Relaxed structures from a DFT study of Ga on W's site at the 1/2⟨111⟩ edge dislocation in W (Im-3m)

They can include metastable forms and reference structures, such as a clean host or a free molecule. Learned potentials proposed many of the starting structures, and made any amorphous part.

The defect in the dipole's cell (GaW608), relaxed in PBEsol with the first 428 atoms held:
609
Lattice="39.8148 0 0 0.4843 31.2347 -2.5757 0 0 7.7272" pbc="T T T"
W 19.298 15.622 -1.289
W 0.711 15.689 -1.291
W 3.355 15.82 -1.294
W 16.659 15.759 -1.286
W 6.01 15.929 -1.294
W 14.012 15.882 -1.284
W 8.679 15.984 -1.291
W 11.351 15.967 -1.287
W 0.592 20.234 -1.29
W 3.272 20.339 -1.292
W 16.762 20.297 -1.286
W 5.967 20.417 -1.292
W 11.377 20.444 -1.288
W 14.076 20.389 -1.286
W 8.672 20.455 -1.29
W 0.388 24.712 -1.285
W 3.152 24.807 -1.289
W 16.925 24.777 -1.291
W 5.909 24.88 -1.291
W 8.663 24.918 -1.29
W 11.415 24.911 -1.289
W 14.168 24.861 -1.289
W 19.92 29.047 -1.291
W 40.011 29.091 -1.287
W 3.028 29.21 -1.289
W 17.08 29.177 -1.29
W 5.849 29.31 -1.29
W 14.257 29.289 -1.29
W 8.653 29.368 -1.291
W 11.45 29.361 -1.29
W 5.374 9.097 -0.057
W 7.901 9.272 -0.063
W 0.574 0.068 -0.001
W 17.627 0.074 -0.002
W 3.426 0.197 -0.001
W 14.772 0.211 -0.003
W 6.273 0.311 -0.003
W 11.928 0.324 0
W 9.102 0.365 -0.002
W 26.237 4.12 -0.001
W 29.012 4.095 0
W 31.789 4.123 0.001
W 23.455 4.192 0
W 34.573 4.195 0
W 20.657 4.295 0.002
W 37.372 4.295 -0.003
W 0.37 4.408 -0.006
W 17.84 4.415 0.005
W 3.21 4.536 -0.01
W 14.991 4.553 0.006
W 6.105 4.687 -0.01
W 12.079 4.715 -0.001
W 9.093 4.819 0
W 23.569 8.638 -0.002
W 26.292 8.576 -0.002
W 29.019 8.553 -0.001
W 31.748 8.574 0.001
W 34.474 8.634 0.002
W 20.855 8.729 0.001
W 37.193 8.722 -0.002
W 18.154 8.838 0.008
W 39.901 8.827 -0.008
W 2.76 8.949 -0.023
W 15.489 8.968 0.026
W 10.375 9.293 0.041
W 37.052 13.234 0.002
W 21.007 13.252 -0.003
W 18.364 13.384 -0.001
W 39.701 13.363 0
W 2.523 13.502 -0.004
W 15.731 13.528 0.002
W 5.157 13.643 -0.005
W 7.801 13.742 -0.004
W 13.098 13.666 0.002
W 10.452 13.753 0
W 18.472 17.949 0.001
W 39.592 17.923 -0.003
W 2.43 18.047 -0.005
W 5.097 18.148 -0.005
W 15.82 18.071 0.002
W 7.779 18.21 -0.003
W 10.468 18.217 0
W 13.151 18.166 0.002
W 2.308 22.552 -0.002
W 5.031 22.632 -0.004
W 15.933 22.578 -0.001
W 7.758 22.681 -0.003
W 10.486 22.687 -0.001
W 13.212 22.651 0
W 18.875 26.91 -0.005
W 39.164 26.873 0.003
W 2.158 26.983 0
W 16.072 27.02 -0.002
W 4.952 27.076 -0.002
W 7.733 27.134 -0.003
W 10.508 27.145 -0.002
W 13.285 27.104 -0.001
W 21.919 31.124 0
W 36.119 31.087 -0.002
W 38.972 31.217 -0.001
W 12.895 9.13 0.063
W 7.845 6.914 1.249
W 25.276 1.925 1.288
W 28.078 1.872 1.288
W 30.875 1.887 1.288
W 22.458 2.027 1.288
W 33.685 1.962 1.288
W 36.509 2.071 1.286
W 19.623 2.152 1.289
W 39.346 2.193 1.285
W 2.385 2.325 1.284
W 16.77 2.29 1.288
W 13.895 2.44 1.286
W 5.261 2.468 1.286
W 8.141 2.579 1.282
W 11.014 2.568 1.288
W 28.098 6.325 1.287
W 30.85 6.332 1.288
W 22.591 6.436 1.289
W 25.346 6.362 1.287
W 33.605 6.383 1.288
W 19.829 6.534 1.292
W 36.365 6.465 1.286
W 17.058 6.646 1.3
W 39.13 6.564 1.281
W 2.091 6.674 1.271
W 4.908 6.789 1.259
W 14.248 6.765 1.31
W 11.331 6.902 1.325
W 25.418 10.831 1.284
W 28.12 10.79 1.286
W 30.826 10.796 1.288
W 33.528 10.847 1.29
W 22.728 10.913 1.284
W 36.219 10.936 1.29
W 20.054 11.022 1.287
W 38.894 11.047 1.287
W 17.401 11.149 1.293
W 1.731 11.175 1.279
W 4.355 11.326 1.27
W 14.775 11.3 1.302
W 6.958 11.479 1.267
W 9.565 11.543 1.288
W 12.173 11.461 1.306
W 38.766 15.598 1.287
W 1.592 15.734 1.284
W 17.539 15.714 1.289
W 14.896 15.844 1.292
W 4.239 15.86 1.281
W 12.24 15.945 1.29
W 6.899 15.955 1.283
W 9.57 15.986 1.287
W 1.483 20.271 1.284
W 17.653 20.261 1.288
W 4.169 20.369 1.283
W 6.868 20.435 1.285
W 12.278 20.431 1.289
W 14.973 20.361 1.29
W 9.574 20.457 1.287
W 1.309 24.746 1.289
W 17.845 24.745 1.283
W 4.072 24.835 1.286
W 15.086 24.836 1.286
W 6.828 24.898 1.285
W 9.58 24.921 1.286
W 12.332 24.899 1.287
W 38.115 29.006 1.289
W 1.141 29.131 1.288
W 18.025 29.135 1.285
W 3.97 29.246 1.286
W 6.786 29.336 1.285
W 12.383 29.343 1.285
W 15.196 29.255 1.286
W 9.586 29.374 1.285
W 3.644 8.994 2.544
W 6.228 9.16 2.504
W 8.746 9.3 2.54
W 18.579 0.028 2.575
W 1.525 0.112 2.575
W 4.377 0.238 2.574
W 15.724 0.166 2.573
W 7.218 0.338 2.571
W 12.874 0.291 2.574
W 10.042 0.362 2.574
W 27.163 4.106 2.575
W 29.937 4.099 2.576
W 32.716 4.143 2.576
W 24.384 4.164 2.575
W 35.505 4.226 2.575
W 21.591 4.258 2.577
W 38.308 4.331 2.572
W 1.313 4.449 2.568
W 18.781 4.373 2.579
W 15.946 4.505 2.583
W 4.167 4.583 2.566
W 7.089 4.737 2.574
W 13.058 4.661 2.581
W 10.076 4.81 2.566
W 24.476 8.614 2.573
W 27.2 8.563 2.574
W 29.928 8.555 2.576
W 32.656 8.59 2.577
W 21.758 8.696 2.575
W 35.381 8.661 2.577
W 19.052 8.8 2.581
W 38.098 8.755 2.572
W 0.982 8.865 2.564
W 16.375 8.921 2.593
W 13.754 9.07 2.625
W 11.222 9.255 2.642
W 21.891 13.211 2.572
W 19.244 13.339 2.574
W 37.936 13.276 2.577
W 0.766 13.408 2.574
W 16.608 13.479 2.577
W 3.401 13.55 2.571
W 13.976 13.623 2.578
W 6.037 13.683 2.571
W 11.336 13.732 2.577
W 8.685 13.758 2.573
W 0.66 17.966 2.572
W 16.705 18.033 2.577
W 3.317 18.084 2.57
W 14.043 18.138 2.578
W 5.99 18.174 2.571
W 8.675 18.219 2.573
W 11.364 18.205 2.576
W 0.498 22.487 2.577
W 16.838 22.548 2.574
W 3.215 22.581 2.572
W 14.12 22.63 2.576
W 5.939 22.653 2.572
W 8.667 22.688 2.573
W 11.395 22.68 2.575
W 40.102 26.911 2.577
W 3.09 27.016 2.574
W 17.005 26.986 2.572
W 5.88 27.1 2.573
W 8.658 27.144 2.573
W 11.433 27.137 2.574
W 14.212 27.08 2.574
W 22.871 31.078 2.576
W 37.07 31.13 2.574
W 20.015 31.216 2.575
W 3.022 6.712 3.841
W 5.87 6.835 3.829
W 5.223 11.382 3.842
W 7.826 11.514 3.846
W 26.212 1.9 3.864
W 29.01 1.869 3.864
W 31.81 1.906 3.864
W 23.399 1.989 3.863
W 34.625 1.996 3.863
W 20.57 2.109 3.864
W 37.454 2.111 3.861
W 0.48 2.236 3.86
W 17.724 2.243 3.864
W 3.342 2.372 3.86
W 14.856 2.39 3.862
W 6.223 2.512 3.862
W 11.973 2.532 3.86
W 9.099 2.584 3.859
W 26.263 6.345 3.862
W 29.015 6.322 3.863
W 31.768 6.345 3.864
W 23.51 6.408 3.863
W 34.524 6.407 3.863
W 20.75 6.499 3.866
W 37.286 6.497 3.86
W 0.238 6.599 3.854
W 17.984 6.607 3.872
W 15.193 6.724 3.884
W 8.96 6.919 3.85
W 12.319 6.864 3.899
W 26.318 10.813 3.861
W 29.022 10.786 3.862
W 31.728 10.808 3.864
W 23.624 10.882 3.859
W 34.427 10.874 3.866
W 20.943 10.983 3.861
W 37.113 10.971 3.865
W 18.283 11.105 3.866
W 39.78 11.088 3.86
W 2.609 11.222 3.852
W 15.648 11.246 3.874
W 13.041 11.413 3.883
W 10.437 11.53 3.874
W 39.646 15.643 3.862
W 18.419 15.668 3.863
W 2.473 15.778 3.858
W 15.778 15.802 3.867
W 5.124 15.897 3.857
W 13.127 15.916 3.867
W 7.788 15.974 3.86
W 10.46 15.981 3.864
W 2.377 20.306 3.859
W 15.868 20.331 3.865
W 5.068 20.395 3.859
W 7.77 20.447 3.861
W 13.178 20.412 3.865
W 10.476 20.453 3.863
W 2.231 24.778 3.863
W 16.005 24.808 3.861
W 4.99 24.859 3.861
W 7.746 24.911 3.861
W 10.498 24.919 3.862
W 13.25 24.882 3.862
W 39.063 29.049 3.864
W 18.971 29.092 3.86
W 2.086 29.171 3.863
W 16.137 29.217 3.861
W 4.91 29.28 3.861
W 13.319 29.319 3.861
W 7.72 29.356 3.861
W 10.518 29.371 3.861
W 16.676 0.12 5.149
W 5.325 0.277 5.149
W 13.822 0.253 5.149
W 8.161 0.356 5.148
W 36.438 4.259 5.149
W 39.246 4.369 5.146
W 2.259 4.491 5.142
W 5.133 4.634 5.141
W 11.078 4.768 5.137
W 25.384 8.593 5.149
W 39.001 8.79 5.146
W 1.873 8.905 5.135
W 4.513 9.043 5.108
W 7.064 9.223 5.073
W 20.125 13.295 5.148
W 1.645 13.455 5.149
W 4.278 13.598 5.146
W 6.918 13.717 5.147
W 1.544 18.008 5.147
W 4.206 18.118 5.146
W 6.884 18.195 5.147
W 17.742 22.515 5.148
W 4.122 22.608 5.147
W 6.848 22.669 5.148
W 17.939 26.949 5.147
W 6.806 27.119 5.148
W 9.583 27.148 5.149
W 15.141 27.052 5.149
W 39.438 0.025 5.15
W 2.475 0.155 5.151
W 10.984 0.347 5.151
W 25.311 4.14 5.151
W 28.088 4.098 5.151
W 30.863 4.108 5.152
W 22.524 4.224 5.152
W 33.644 4.167 5.151
W 19.72 4.334 5.154
W 16.896 4.459 5.158
W 14.028 4.606 5.156
W 8.095 4.783 5.159
W 28.11 8.556 5.15
W 30.838 8.562 5.152
W 33.565 8.611 5.153
W 22.663 8.666 5.15
W 36.287 8.69 5.151
W 19.952 8.763 5.154
W 17.263 8.878 5.163
W 14.616 9.017 5.187
W 12.057 9.2 5.225
W 9.556 9.3 5.156
W 36.167 13.195 5.154
W 38.819 13.319 5.152
W 17.486 13.431 5.151
W 14.854 13.577 5.154
W 12.218 13.703 5.154
W 9.568 13.762 5.15
W 17.589 17.992 5.153
W 14.932 18.106 5.154
W 9.572 18.221 5.15
W 12.259 18.189 5.153
W 1.403 22.52 5.151
W 15.027 22.606 5.151
W 9.577 22.69 5.15
W 12.304 22.668 5.151
W 1.223 26.947 5.152
W 4.022 27.047 5.15
W 12.358 27.123 5.15
W 35.168 31.045 5.15
W 20.968 31.17 5.151
W 38.021 31.173 5.15
W 27.145 1.883 6.44
W 29.943 1.875 6.44
W 32.746 1.932 6.439
W 24.338 1.955 6.439
W 35.567 2.032 6.438
W 21.515 2.067 6.44
W 18.675 2.197 6.44
W 38.399 2.151 6.436
W 1.431 2.28 6.436
W 15.814 2.339 6.439
W 4.301 2.42 6.437
W 12.933 2.49 6.436
W 7.182 2.55 6.436
W 10.057 2.582 6.439
W 27.181 6.332 6.438
W 29.933 6.325 6.439
W 24.428 6.383 6.439
W 32.686 6.362 6.44
W 35.444 6.435 6.438
W 21.671 6.467 6.441
W 38.208 6.53 6.435
W 1.163 6.636 6.426
W 18.907 6.569 6.446
W 3.961 6.749 6.413
W 6.849 6.882 6.393
W 27.219 10.799 6.437
W 29.924 10.788 6.439
W 32.629 10.825 6.441
W 21.835 10.947 6.436
W 24.52 10.855 6.435
W 35.324 10.903 6.442
W 38.005 11.008 6.439
W 0.849 11.131 6.433
W 19.167 11.063 6.44
W 16.523 11.196 6.447
W 3.483 11.273 6.424
W 6.089 11.435 6.417
W 8.694 11.537 6.429
W 16.128 6.685 6.456
W 13.293 6.811 6.466
W 10.273 6.922 6.451
W 13.906 11.357 6.457
W 11.304 11.501 6.455
W 29.904 19.7 -1.279
W 27.307 19.755 -1.296
W 32.503 19.815 -1.261
W 24.693 19.888 -1.31
W 35.108 19.975 -1.272
W 22.077 20.052 -1.299
W 37.746 20.112 -1.283
W 19.43 20.181 -1.291
W 28.359 24.269 -1.291
W 25.312 24.433 -1.322
W 34.633 24.493 -1.261
W 22.473 24.559 -1.307
W 37.432 24.606 -1.276
W 19.691 24.675 -1.297
W 28.54 28.653 -1.291
W 31.41 28.688 -1.285
W 25.666 28.751 -1.288
W 34.293 28.822 -1.287
W 22.783 28.903 -1.289
W 37.163 28.962 -1.286
W 31.76 24.364 -1.246
W 26.55 22.062 -0.092
W 29.024 13.023 -0.001
W 31.712 13.049 0.002
W 23.665 13.139 -0.004
W 26.338 13.056 -0.003
W 34.389 13.126 0.003
W 26.377 17.538 -0.006
W 29.028 17.477 0
W 31.679 17.525 0.006
W 34.315 17.649 0.005
W 23.744 17.671 -0.006
W 21.112 17.814 -0.002
W 36.95 17.789 0.002
Ga 29.034 21.928 -0.012
W 23.99 22.227 -0.041
W 34.069 22.201 0.044
W 36.719 22.338 0.016
W 21.336 22.367 -0.015
W 18.647 22.48 -0.006
W 39.407 22.451 0.005
W 30.501 26.447 -0.007
W 27.524 26.462 0.006
W 24.575 26.636 -0.008
W 33.458 26.608 0.009
W 21.703 26.784 -0.009
W 36.335 26.75 0.008
W 27.612 30.893 -0.002
W 30.433 30.884 0.002
W 24.775 30.989 0
W 33.268 30.964 0.001
W 31.516 22.041 0.095
W 25.471 15.33 1.283
W 28.136 15.264 1.286
W 30.808 15.27 1.291
W 33.472 15.349 1.292
W 22.819 15.443 1.283
W 36.122 15.466 1.291
W 20.178 15.577 1.286
W 28.156 19.707 1.278
W 30.754 19.741 1.297
W 25.557 19.835 1.261
W 33.368 19.865 1.311
W 22.952 20.001 1.273
W 35.983 20.024 1.299
W 20.314 20.14 1.282
W 38.63 20.154 1.291
W 29.628 24.268 1.288
W 26.272 24.38 1.251
W 32.717 24.41 1.326
W 23.406 24.519 1.263
W 35.569 24.53 1.308
W 20.613 24.638 1.276
W 38.355 24.643 1.297
W 29.496 28.649 1.291
W 26.627 28.705 1.286
W 32.37 28.729 1.289
W 23.742 28.853 1.287
W 35.252 28.87 1.289
W 20.872 29 1.285
W 27.386 21.983 2.474
W 24.851 22.175 2.524
W 27.232 13.039 2.573
W 29.92 13.025 2.576
W 24.553 13.105 2.571
W 32.606 13.069 2.578
W 35.278 13.159 2.579
W 27.261 17.512 2.572
W 29.914 17.487 2.578
W 24.622 17.625 2.569
W 32.554 17.569 2.579
W 35.193 17.695 2.58
W 21.99 17.767 2.572
W 37.828 17.835 2.576
W 19.353 17.905 2.576
W 29.853 21.944 2.612
W 22.227 22.324 2.551
W 34.946 22.251 2.606
W 19.545 22.444 2.57
W 37.611 22.378 2.588
W 28.52 26.417 2.575
W 31.49 26.494 2.575
W 25.543 26.582 2.57
W 22.653 26.739 2.566
W 34.424 26.659 2.584
W 37.281 26.793 2.582
W 19.815 26.87 2.57
W 28.552 30.879 2.576
W 31.376 30.902 2.578
W 25.722 30.951 2.574
W 34.218 31.003 2.576
W 32.361 22.082 2.657
W 26.423 19.785 3.84
W 23.824 19.946 3.845
W 27.28 24.333 3.825
W 24.356 24.478 3.836
W 21.542 24.599 3.847
W 26.355 15.298 3.86
W 29.026 15.26 3.863
W 31.699 15.288 3.866
W 23.701 15.402 3.858
W 34.357 15.385 3.868
W 21.058 15.531 3.861
W 37.004 15.509 3.865
W 29.03 19.697 3.863
W 31.637 19.77 3.888
W 34.237 19.92 3.883
W 21.197 20.096 3.855
W 36.862 20.069 3.872
W 18.543 20.222 3.863
W 39.516 20.195 3.863
W 30.739 24.32 3.905
W 33.68 24.454 3.893
W 36.501 24.569 3.881
W 18.768 24.71 3.857
W 39.28 24.678 3.869
W 27.586 28.671 3.861
W 30.451 28.66 3.867
W 24.706 28.8 3.864
W 33.33 28.773 3.863
W 36.208 28.917 3.865
W 21.827 28.953 3.862
W 28.129 13.028 5.15
W 25.445 13.079 5.147
W 22.777 13.174 5.147
W 28.142 17.491 5.148
W 25.504 17.585 5.147
W 22.867 17.718 5.146
W 28.211 21.947 5.101
W 25.703 22.109 5.075
W 23.111 22.278 5.123
W 20.444 22.407 5.139
W 23.61 26.689 5.143
W 20.757 26.828 5.144
W 26.669 30.918 5.149
W 30.817 13.034 5.152
W 33.5 13.094 5.155
W 30.795 17.503 5.155
W 33.436 17.606 5.157
W 36.071 17.742 5.155
W 20.234 17.861 5.151
W 38.71 17.879 5.15
W 33.21 22.149 5.209
W 35.828 22.295 5.177
W 38.509 22.415 5.157
W 29.508 26.41 5.155
W 26.536 26.514 5.151
W 32.488 26.559 5.157
W 35.383 26.707 5.16
W 38.224 26.834 5.156
W 29.494 30.875 5.152
W 32.321 30.93 5.153
W 23.824 31.032 5.151
W 30.677 21.969 5.253
W 27.245 15.277 6.435
W 29.917 15.261 6.44
W 32.584 15.318 6.442
W 24.584 15.363 6.434
W 35.24 15.424 6.443
W 21.938 15.487 6.435
W 37.884 15.554 6.44
